Relaxed structures: CdInAsS

In CdInAsS, every In atom was replaced by Sc or Lu. Each began in the structure of CdInAsS, and the atoms and the lattice relaxed within its symmetry.

CdInAsS (R3m), relaxed in AM05 (VASP):
{"group": "R3m", "cell": {"a": 4.242, "c": 20.675}, "sites": [["As", "3a", 0, 0, 0.8735], ["Cd", "3a", 0, 0, 0], ["In", "3a", 0, 0, 0.498], ["S", "3a", 0, 0, 0.3753]]}

CdInAsS (R3m), relaxed in sX-LDA (VASP):
{"group": "R3m", "cell": {"a": 4.209, "c": 20.524}, "sites": [["As", "3a", 0, 0, 0.8731], ["Cd", "3a", 0, 0, 0.9998], ["In", "3a", 0, 0, 0.4984], ["S", "3a", 0, 0, 0.3756]]}

CdScAsS (R3m), relaxed in PBEsol (our DFT code):
{"group": "R3m", "cell": {"a": 4.198, "c": 20.556}, "sites": [["As", "3a", 0, 0, 0.8738], ["Cd", "3a", 0, 0, 0.9994], ["S", "3a", 0, 0, 0.3769], ["Sc", "3a", 0, 0, 0.4967]]}

CdScAsS (R3m), relaxed in AM05 (VASP):
{"group": "R3m", "cell": {"a": 4.218, "c": 20.639}, "sites": [["As", "3a", 0, 0, 0.8736], ["Cd", "3a", 0, 0, 0.9992], ["S", "3a", 0, 0, 0.3772], ["Sc", "3a", 0, 0, 0.4968]]}

CdScAsS (R3m), relaxed in r2SCAN-L (VASP):
{"group": "R3m", "cell": {"a": 4.249, "c": 20.712}, "sites": [["As", "3a", 0, 0, 0.8727], ["Cd", "3a", 0, 0, 0.9989], ["S", "3a", 0, 0, 0.3779], ["Sc", "3a", 0, 0, 0.4973]]}

CdScAsS (R3m), relaxed in sX-LDA (VASP):
{"group": "R3m", "cell": {"a": 4.205, "c": 20.461}, "sites": [["As", "3a", 0, 0, 0.873], ["Cd", "3a", 0, 0, 0.999], ["S", "3a", 0, 0, 0.3774], ["Sc", "3a", 0, 0, 0.4974]]}

CdLuAsS (R3m), relaxed in PBEsol (our DFT code):
{"group": "R3m", "cell": {"a": 4.286, "c": 20.981}, "sites": [["As", "3a", 0, 0, 0.8768], ["Cd", "3a", 0, 0, 0.9997], ["Lu", "3a", 0, 0, 0.4962], ["S", "3a", 0, 0, 0.3742]]}

CdLuAsS (R3m), relaxed in r2SCAN (our DFT code):
{"group": "R3m", "cell": {"a": 4.336, "c": 21.079}, "sites": [["As", "3a", 0, 0, 0.1241], ["Cd", "3a", 0, 0, 0.001], ["Lu", "3a", 0, 0, 0.503], ["S", "3a", 0, 0, 0.6251]]}

CdLuAsS (R3m), relaxed in AM05 (VASP):
{"group": "R3m", "cell": {"a": 4.309, "c": 21.061}, "sites": [["As", "3a", 0, 0, 0.1235], ["Cd", "3a", 0, 0, 0.0007], ["Lu", "3a", 0, 0, 0.5036], ["S", "3a", 0, 0, 0.6255]]}

CdLuAsS (R3m), relaxed in r2SCAN-L (VASP):
{"group": "R3m", "cell": {"a": 4.347, "c": 21.139}, "sites": [["As", "3a", 0, 0, 0.8757], ["Cd", "3a", 0, 0, 0.9992], ["Lu", "3a", 0, 0, 0.4969], ["S", "3a", 0, 0, 0.3751]]}

CdLuAsS (R3m), relaxed in sX-LDA (VASP):
{"group": "R3m", "cell": {"a": 4.304, "c": 20.977}, "sites": [["As", "3a", 0, 0, 0.8765], ["Cd", "3a", 0, 0, 0.9992], ["Lu", "3a", 0, 0, 0.4969], ["S", "3a", 0, 0, 0.3742]]}

CdLuAsS (R3m), held on the lattice of CdInAsS, relaxed in HSE06 (our DFT code):
{"group": "R3m", "cell": {"a": 4.254, "c": 20.751}, "sites": [["As", "3a", 0, 0, 0.877], ["Cd", "3a", 0, 0, 0.0001], ["Lu", "3a", 0, 0, 0.4962], ["S", "3a", 0, 0, 0.3734]]}

CdLuAsS (R3m), held on the lattice of CdInAsS, relaxed in PBEsol (our DFT code):
{"group": "R3m", "cell": {"a": 4.225, "c": 20.589}, "sites": [["As", "3a", 0, 0, 0.8771], ["Cd", "3a", 0, 0, 0.0007], ["Lu", "3a", 0, 0, 0.4959], ["S", "3a", 0, 0, 0.3731]]}

CdLuAsS (R3m), held on the lattice of CdInAsS, relaxed in r2SCAN (our DFT code):
{"group": "R3m", "cell": {"a": 4.25, "c": 20.733}, "sites": [["As", "3a", 0, 0, 0.8766], ["Cd", "3a", 0, 0, 0.9998], ["Lu", "3a", 0, 0, 0.4965], ["S", "3a", 0, 0, 0.3739]]}

CdLuAsS (R3m), held on the lattice of CdInAsS, relaxed in AM05 (VASP):
{"group": "R3m", "cell": {"a": 4.242, "c": 20.674}, "sites": [["As", "3a", 0, 0, 0.8769], ["Cd", "3a", 0, 0, 0.0003], ["Lu", "3a", 0, 0, 0.4961], ["S", "3a", 0, 0, 0.3734]]}

CdLuAsS (R3m), held on the lattice of CdInAsS, relaxed in r2SCAN-L (VASP):
{"group": "R3m", "cell": {"a": 4.268, "c": 20.818}, "sites": [["As", "3a", 0, 0, 0.1238], ["Cd", "3a", 0, 0, 0.0003], ["Lu", "3a", 0, 0, 0.5034], ["S", "3a", 0, 0, 0.6258]]}

CdLuAsS (R3m), held on the lattice of CdInAsS, relaxed in sX-LDA (VASP):
{"group": "R3m", "cell": {"a": 4.207, "c": 20.519}, "sites": [["As", "3a", 0, 0, 0.8772], ["Cd", "3a", 0, 0, 0.0002], ["Lu", "3a", 0, 0, 0.4964], ["S", "3a", 0, 0, 0.373]]}
